Relaxed surfaces of CuRbSe (Pnma)

Miller indices refer to the conventional cell with roughly a = 6.5 Å, b = 4.2 Å, c = 12.1 Å. A slab's termination, or an adsorbate's site, needn't be the most stable one. Unless it was free, the lattice is the bulk crystal's, which may come from another functional.

A (101) slab (8 Cu, 8 Rb and 8 Se atoms), relaxed in r2SCAN+rVV10:
24
Lattice="4.1239 0 0 0 13.9219 0 0 0 26.6852" pbc="T T F"
Rb 3.093 7.472 8.162
Se 1.031 4.878 8.842
Rb 1.031 1.298 9.411
Cu 3.093 4.314 9.87
Se 1.031 9.274 10.189
Cu 3.093 10.469 10.205
Cu 1.031 11.744 10.566
Se 3.093 12.922 10.828
Cu 1.031 3.962 11.17
Rb 3.093 6.955 11.881
Se 3.093 3.269 12.166
Rb 1.031 0.565 13.205
Rb 3.093 10.489 13.481
Se 1.031 7.785 14.519
Rb 1.031 4.099 14.804
Cu 3.093 7.092 15.515
Se 1.031 12.054 15.857
Cu 3.093 13.232 16.119
Cu 1.031 0.585 16.48
Se 3.093 1.78 16.496
Cu 1.031 6.74 16.815
Rb 3.093 9.756 17.274
Se 3.093 6.176 17.843
Rb 1.031 3.581 18.523

A (001) slab (4 Cu, 4 Rb and 4 Se atoms), relaxed in r2SCAN+rVV10:
12
Lattice="4.1239 0 0 0 6.3189 0 0 0 25.9765" pbc="T T F"
Rb 3.093 5.628 8.036
Se 1.031 2.022 8.406
Cu 3.093 2.635 9.412
Cu 1.031 3.63 10.331
Se 3.093 4.31 11.318
Rb 1.031 0.732 11.846
Rb 1.031 3.891 14.131
Se 3.093 1.151 14.658
Cu 1.031 0.471 15.646
Cu 3.093 5.794 16.565
Se 1.031 5.181 17.571
Rb 3.093 2.468 17.94

A (212) slab (20 Cu, 20 Rb and 20 Se atoms), relaxed in r2SCAN+rVV10:
60
Lattice="10.39 0 0 -3.8429 13.381 0 0 0 27.4288" pbc="T T F"
Se 2.497 7.719 7.969
Rb 2.674 11.158 8.029
Rb 1.781 4.482 8.425
Cu 4.527 8.517 8.42
Cu 6.636 2.419 8.715
Se 8.159 0.747 8.802
Se 4.833 3.538 9.356
Rb -3 12.968 9.363
Rb 6.948 6.274 9.453
Se 6.138 9.674 9.569
Cu 6.13 0.466 9.924
Cu 1.996 7.898 10.245
Cu 3.951 1.635 10.438
Se -0.056 6.331 10.633
Cu 4.219 9.011 10.695
Rb -1.011 9.727 10.871
Se 0.758 12.616 11.022
Rb 8.85 3.21 11.115
Se 1.762 2.331 11.497
Rb 3.575 5.446 11.802
Rb 4.279 12.106 11.881
Cu 2.669 0.186 12.024
Se 2.769 8.93 12.413
Cu 0.808 7.601 12.453
Cu -1.438 6.596 12.575
Cu 0.473 0.849 12.901
Se 6.907 5.49 12.899
Rb 5.637 2.235 13.177
Se -2.401 11.906 13.28
Rb 6.165 8.975 13.366
Se 8.948 1.475 14.148
Rb 0.382 4.406 14.063
Rb 0.91 11.146 14.252
Se -0.36 7.891 14.53
Cu 6.074 12.532 14.528
Cu 7.985 6.785 14.854
Se 3.778 4.45 15.016
Cu 5.739 5.78 14.976
Cu 3.878 13.195 15.405
Rb 2.268 1.275 15.548
Rb 2.972 7.935 15.626
Se 4.785 11.05 15.932
Rb -2.303 10.171 16.314
Se 5.789 0.765 16.407
Rb 7.559 3.654 16.558
Cu 2.328 4.37 16.734
Se 6.603 7.05 16.796
Cu 2.596 11.746 16.991
Cu 4.551 5.483 17.184
Cu 0.417 12.915 17.505
Se 0.409 3.707 17.86
Rb -0.401 7.107 17.976
Rb 9.547 0.413 18.065
Se 1.714 9.843 18.073
Se -1.612 12.634 18.627
Cu -0.089 10.962 18.714
Cu 2.021 4.864 19.009
Rb 4.766 8.899 19.003
Rb 3.873 2.223 19.4
Se 4.05 5.662 19.459

A (113) slab (20 Cu, 20 Rb and 20 Se atoms), relaxed in r2SCAN+rVV10 with the first 23 atoms held:
60
Lattice="7.5455 0 0 -0.784 16.1626 0 0 0 29.7427" pbc="T T F"
Cu 6.608 15.085 13.251
Se 1.116 9.361 13.425
Rb 4.547 9.869 13.559
Rb 1.901 12.764 13.726
Se 6.038 0.963 13.804
Cu 7 7.709 13.841
Cu 5.053 6.24 14.166
Se 6.016 12.985 14.202
Rb 2.607 1.185 14.28
Rb -0.039 4.08 14.448
Se 3.392 4.587 14.581
Cu 4.661 15.027 14.755
Cu 4.354 12.871 15.902
Se 6.408 7.148 16.076
Rb 2.293 7.656 16.209
Rb -0.353 10.55 16.377
Cu 4.746 5.495 16.491
Se 3 14.912 16.455
Cu 2.799 4.026 16.816
Se 3.762 10.772 16.853
Rb -0.431 15.134 16.931
Rb 5.252 1.866 17.098
Se 1.138 2.374 17.232
Rb 7.424 0.896 8.447
Cu 4.041 3.004 8.364
Se 3.472 5.188 8.431
Rb 7.057 5.614 8.802
Se 3.983 0.877 9.01
Rb 4.3 8.452 8.973
Se 0.075 8.944 9.078
Cu 1.734 10.431 9.197
Cu 2.196 3.722 9.672
Se 3.36 11.544 10.343
Cu 2.213 1.296 10.53
Rb 6.809 12.062 10.735
Se 0.658 3.17 11.212
Rb 3.964 14.821 11.227
Cu -0.113 8.576 11.409
Se 0.596 15.215 11.412
Cu 1.97 10.113 11.506
Rb 4.862 3.406 11.632
Rb 2.268 6.356 11.79
Se 5.719 6.862 11.93
Cu 0.178 1.015 12.057
Cu 2.413 12.734 17.537
Cu 2.235 10.244 18.404
Se 4.108 4.91 18.722
Rb 0.139 5.509 18.965
Cu 0.182 1.716 19.149
Cu 2.28 3.276 19.224
Rb 4.91 8.273 19.153
Se 0.773 13.112 19.212
Se 0.895 8.78 19.592
Rb 4.908 13.131 19.702
Cu 0.484 10.983 19.798
Rb 2.028 16.108 20.099
Se 6.232 0.388 20.349
Cu 0.207 1.653 21.48
Se 1.755 3.252 21.538
Rb 5.036 3.473 21.691

A (213) slab (20 Cu, 20 Rb and 20 Se atoms), relaxed in r2SCAN+rVV10 with the first 24 atoms held:
60
Lattice="10.39 0 0 -0.5694 14.5086 0 0 0 26.6917" pbc="T T F"
Rb 6.928 6.87 11.317
Cu 3.794 2.221 11.643
Se 4.208 14.42 11.745
Cu 1.873 8.038 12.239
Se 6.13 10.316 12.189
Rb 8.849 3.578 12.254
Cu 4.105 9.072 12.309
Rb 7.518 13.532 12.294
Se -0.152 6.794 12.359
Se 1.769 2.689 12.802
Cu 2.753 0.381 12.904
Rb 9.44 10.24 13.23
Rb 3.654 5.569 13.461
Cu 0.52 0.92 13.788
Se 0.935 13.12 13.889
Se 2.856 9.015 14.333
Rb 5.576 2.278 14.398
Cu 8.989 6.738 14.383
Rb 4.245 12.231 14.438
Se 6.964 5.493 14.503
Cu 0.832 7.771 14.453
Se 8.886 1.389 14.947
Cu 9.3 13.589 15.048
Rb 6.166 8.939 15.375
Rb 5.344 6.556 7.773
Se 5.95 9.798 7.751
Cu 7.969 10.639 8.218
Se 8.621 5.234 8.584
Rb 5.716 13.115 8.691
Cu 8.805 3.014 8.891
Rb -0.094 8.224 9.084
Cu 6.808 4.092 9.54
Se 9.547 11.5 9.648
Se 8.126 1.106 9.816
Cu 5.289 9.547 9.998
Rb 0.928 0.288 10.106
Rb 1.554 4.886 10.108
Se 3.244 8.06 10.246
Cu 7.585 10.594 10.511
Cu 6.013 1.873 10.595
Se 4.807 4.054 10.567
Rb 2.356 11.464 11.104
Rb 0.348 4.345 15.588
Se 8.287 11.755 16.125
Cu 7.081 13.936 16.097
Cu 5.509 5.215 16.181
Se 9.85 7.75 16.445
Rb 2.345 1.013 16.586
Rb 1.15 10.923 16.584
Cu 7.805 6.262 16.694
Se 5.538 0.194 16.876
Se 3.547 4.309 17.044
Cu 6.286 11.717 17.152
Rb 2.798 7.585 17.608
Cu 4.29 12.795 17.801
Rb 7.378 2.694 18.001
Se 4.473 10.575 18.108
Cu 5.125 5.17 18.474
Se 7.144 6.011 18.94
Rb 7.751 9.253 18.918

A (313) slab (28 Cu, 28 Rb and 28 Se atoms), relaxed in r2SCAN+rVV10 with the first 26 atoms held:
84
Lattice="13.9219 0 0 2.868 13.5926 0 0 0 28.3322" pbc="T T F"
Se 14.976 5.006 12.342
Se 4.682 7.166 12.574
Rb 3.487 0.129 13.101
Cu 2.236 6.93 13.092
Se 9.038 11.469 13.075
Rb 6.996 4.611 13.209
Cu 9.642 9.168 13.152
Rb 12.662 11.314 13.415
Rb 13.303 2.203 13.523
Se 10.619 4.456 13.549
Cu 10.016 6.757 13.472
Cu 3.5 8.995 13.532
Se 14.976 8.759 14.05
Se 4.682 10.919 14.282
Se 6.17 1.629 14.783
Rb 3.487 3.883 14.81
Cu 16.158 10.683 14.801
Rb 6.996 8.364 14.918
Cu 9.642 12.922 14.86
Rb 9.794 1.475 15.123
Rb 13.303 5.956 15.231
Cu 10.016 10.51 15.18
Cu 3.5 12.749 15.24
Se 10.619 8.21 15.257
Se 14.976 12.513 15.758
Se 1.814 1.08 15.991
Se 9.671 0.525 7.564
Rb 6.71 2.108 7.818
Rb 15.853 13.156 7.827
Cu 12.806 12.039 8.323
Cu 6.299 11.798 8.719
Se 4.258 10.845 8.946
Se 7.829 13.313 9.257
Cu 9.872 1.457 9.709
Se 8.992 3.831 9.714
Rb 9.95 10.714 9.695
Rb 6.507 6.135 9.755
Cu 4.601 13.022 9.779
Se 13.434 10.474 9.877
Cu 3.401 1.321 10.028
Rb 12.587 3.73 9.972
Rb 2.32 8.375 10.091
Cu 13.23 12.725 10.509
Se 0.932 1.363 10.615
Se 4.642 3.394 10.722
Cu 2.292 3.249 11.175
Se 9.08 7.741 11.326
Cu 9.605 5.437 11.393
Rb 6.411 9.998 11.496
Rb 7.063 0.961 11.56
Cu 9.968 3.032 11.728
Cu 3.539 5.254 11.757
Rb 12.614 7.621 11.799
Rb 16.191 12.018 11.853
Se 10.644 0.773 12.022
Se 6.146 5.312 16.311
Rb 3.467 7.661 16.479
Rb 7.044 12.057 16.533
Cu 13.251 0.831 16.575
Cu 6.822 3.054 16.604
Rb 9.727 5.125 16.773
Rb 13.247 9.68 16.836
Cu 7.185 0.648 16.939
Se 10.578 11.937 17.006
Cu 14.498 2.837 17.157
Se 12.148 2.691 17.611
Se 1.936 4.723 17.717
Cu 6.428 6.954 17.823
Rb 3.416 11.303 18.241
Cu 13.389 4.765 18.304
Rb 4.203 2.356 18.36
Se 6.223 9.204 18.455
Se 7.798 2.255 18.619
Cu 6.918 4.628 18.623
Cu 15.056 6.656 18.553
Rb 9.708 8.965 18.637
Rb 13.151 13.543 18.577
Se 11.829 6.366 19.075
Se 15.4 8.833 19.386
Cu 13.359 7.88 19.613
Cu 6.852 7.64 20.009
Rb 10.08 3.978 20.514
Rb 3.805 6.522 20.505
Se 7.118 5.56 20.768

A (015) slab (24 Cu, 24 Rb and 24 Se atoms), relaxed in r2SCAN+rVV10:
72
Lattice="6.3189 0 0 0 24.0633 0 0 0 28.3807" pbc="T T F"
Se 1.912 11.943 8.069
Se 1.248 23.975 8.069
Rb 5.243 10.586 8.189
Rb 4.235 22.618 8.189
Cu 0.283 1.899 8.33
Cu 2.877 13.931 8.33
Rb 2.391 4.961 8.908
Rb 0.769 16.993 8.908
Se 5.477 3.522 9.459
Se 4.001 15.554 9.459
Se 2.372 8.501 9.967
Se 0.787 20.533 9.967
Cu 2.797 11.088 10.058
Cu 0.363 23.119 10.058
Cu 5.506 1.357 10.345
Cu 3.973 13.389 10.345
Rb 5.749 6.723 10.892
Rb 3.729 18.755 10.892
Rb 2.349 1.754 11.133
Rb 0.81 13.786 11.133
Cu 3.669 9.468 11.726
Cu 5.809 21.5 11.726
Cu 2.713 7.211 11.924
Se 4.272 11.791 11.908
Cu 0.447 19.242 11.924
Se 5.206 23.822 11.908
Se 2.09 4.984 12.385
Se 1.07 17.016 12.385
Rb 0.847 10.342 13.073
Rb 2.312 22.374 13.073
Rb 5.579 3.159 13.16
Rb 3.899 15.191 13.16
Se 4.341 8.343 13.731
Se 5.137 20.375 13.731
Cu 3.64 6.095 13.944
Cu 5.838 18.127 13.944
Cu 2.679 3.833 14.437
Cu 0.481 15.865 14.437
Se 1.978 1.586 14.65
Se 1.182 13.618 14.65
Rb 0.74 6.77 15.22
Rb 2.419 18.802 15.22
Rb 4.007 11.618 15.308
Rb 5.472 23.65 15.308
Se 4.229 4.944 15.996
Se 5.249 16.976 15.996
Cu 3.606 2.718 16.456
Se 1.113 10.17 16.472
Cu 5.872 14.75 16.456
Se 2.047 22.202 16.472
Cu 2.65 0.46 16.654
Cu 0.51 12.492 16.654
Rb 3.969 8.175 17.248
Rb 5.509 20.207 17.248
Rb 0.57 3.206 17.489
Rb 2.589 15.238 17.489
Cu 0.813 8.572 18.036
Cu 2.346 20.603 18.036
Cu 5.956 10.873 18.322
Cu 3.522 22.904 18.322
Se 3.947 1.427 18.414
Se 5.532 13.459 18.414
Se 0.842 6.407 18.922
Se 2.318 18.439 18.922
Rb 3.928 4.968 19.473
Rb 5.55 16.999 19.473
Cu 6.036 8.029 20.051
Cu 3.442 20.061 20.051
Rb 2.084 11.375 20.192
Rb 1.076 23.406 20.192
Se 5.071 10.017 20.311
Se 4.407 22.049 20.311

A (114) slab (20 Cu, 20 Rb and 20 Se atoms), relaxed in r2SCAN+rVV10 with the first 22 atoms held:
60
Lattice="7.5455 0 0 1.4698 18.5665 0 0 0 27.3839" pbc="T T F"
Rb 7.114 6.083 11.986
Cu 2.407 3.718 12.125
Se 5.624 14.298 12.307
Cu 3.962 12.603 12.482
Rb 1.509 14.781 12.512
Rb 4.468 8.924 12.565
Cu 2.015 11.102 12.594
Se 7.899 9.408 12.77
Cu 2.101 1.421 12.952
Rb 6.409 17.622 13.09
Se 2.978 17.774 13.593
Se 0.746 3.362 13.791
Rb 4.86 3.514 14.293
Cu 0.153 1.149 14.432
Se 3.37 11.728 14.614
Cu 1.709 10.034 14.79
Rb 6.801 12.212 14.819
Rb 2.215 6.355 14.872
Cu 7.307 8.533 14.902
Se 5.646 6.838 15.077
Cu 8.862 17.418 15.259
Rb 4.155 15.053 15.398
Rb 1.639 13.983 7.804
Se 4.912 14.231 7.943
Cu 6.462 15.801 8.244
Rb 2.135 4.086 8.493
Cu 6.326 6.174 8.693
Se 6.248 3.979 9.054
Se 5.745 8.325 9.061
Rb 1.795 8.76 9.576
Se 8.005 16.815 9.582
Rb 3.923 17.305 10.01
Cu 4.463 6.681 10.065
Rb 6.562 11.466 10.153
Cu 4.427 13.758 10.213
Se 2.624 12.04 10.47
Cu 6.537 15.258 10.505
Cu 4.466 4.166 10.615
Rb 7.024 1.413 10.883
Se 3.649 1.851 11.182
Se 2.912 5.942 11.516
Se 8.357 15.194 15.867
Se 6.15 0.718 16.202
Rb 2.775 1.157 16.501
Cu 6.803 16.97 16.769
Cu 4.732 5.878 16.878
Se 1.099 9.096 16.914
Cu 6.842 7.378 17.171
Rb 4.707 9.67 17.231
Cu 6.806 14.455 17.319
Rb 7.346 3.831 17.374
Se 3.264 4.321 17.801
Rb 1.929 12.376 17.808
Se 5.525 12.811 18.323
Se 5.022 17.157 18.33
Cu 4.943 14.962 18.691
Rb 1.588 17.05 18.891
Cu 4.807 5.335 19.14
Se 6.357 6.905 19.44
Rb 2.084 7.153 19.58
